Trigonal Ba3AsPO2Se6 from first principles

Ba3AsPO2Se6 was derived from Ba3P2O2S6 (P-3m1; itself a constructed crystal) by replacing S by Se, then replacing 50% of the P by As in an ordered pattern.

We optimised the atoms and lattice with plane-wave r2SCAN in VASP, keeping the symmetry. For comparison we relaxed it with the hybrid HSE06 (VASP) and PBEsol (VASP).

Computing times, on virtual CPUs of a shared Intel Xeon server
Method | k-points | One run
r2SCAN (VASP) | 5×5×4 | 5 min on 4 CPUs
PBEsol (VASP) | 5×5×4 | 3.8 min on 2 CPUs
MS1 (VASP) | 5×5×4 | 3.6 min on 6 CPUs
revTPSS (VASP) | 5×5×4 | 13 min on 1 CPU
HSE06 (VASP) | 2×2×2 | 1.7 min on 16 CPUs
B3LYP (VASP) | 2×2×2 | 1.9 min on 16 CPUs
One run is the wall time to compute the 13-atom cell from scratch, at fixed geometry with those k-points, plus any analysis of its bands, orbitals and charges, which differs between methods. Semilocal runs correct the energies, forces and stresses of HSE06 (VASP) and B3LYP (VASP) for a coarse k-mesh, and a single run's time leaves them out.

A machine-learned potential finds that this structure, once disturbed, distorts and gains at least 25 meV per atom. The formation energy's elemental references include orthorhombic P. The HSE06 k-mesh is coarse, which can put its gap about 0.05 eV off.

data_Ba3AsPO2Se6
_symmetry_space_group_name_H-M 'P3m1'
_symmetry_Int_Tables_number 156
_cell_length_a 7.317
_cell_length_b 7.317
_cell_length_c 8.043
_cell_angle_alpha 90
_cell_angle_beta 90
_cell_angle_gamma 120
loop_
_atom_site_label
_atom_site_fract_x
_atom_site_fract_y
_atom_site_fract_z
O1 0.3333 0.6667 0.0269
O2 0.6667 0.3333 0.9907
As1 0.3333 0.6667 0.8173
P1 0.6667 0.3333 0.1791
Se1 0.1674 0.3347 0.6974
Se2 0.3508 0.1754 0.2966
Ba1 0 0 0.0049
Ba2 0.3333 0.6667 0.3366
Ba3 0.6667 0.3333 0.6623

As has 1 O at 1.69 and 3 Se at 2.31 Å; P has 1 O at 1.52 and 3 Se at 2.21 Å.

Band gap (eV): r2SCAN gives 0.98, HSE06 gives 1.66, PBEsol gives 0.31
Formation energy (eV/atom): r2SCAN gives −1.598, HSE06 gives −1.546, PBEsol gives −1.402
Volume per atom (Å³): r2SCAN gives 28.69, HSE06 gives 28.75, PBEsol gives 27.29
Harmonic-mean electron mass (m_e): HSE06 gives 0.362

In r2SCAN the valence edge is mainly Se p; the conduction edge is mainly Se p and As s.

At 0 K, r2SCAN finds a vibration that is very soft or unstable.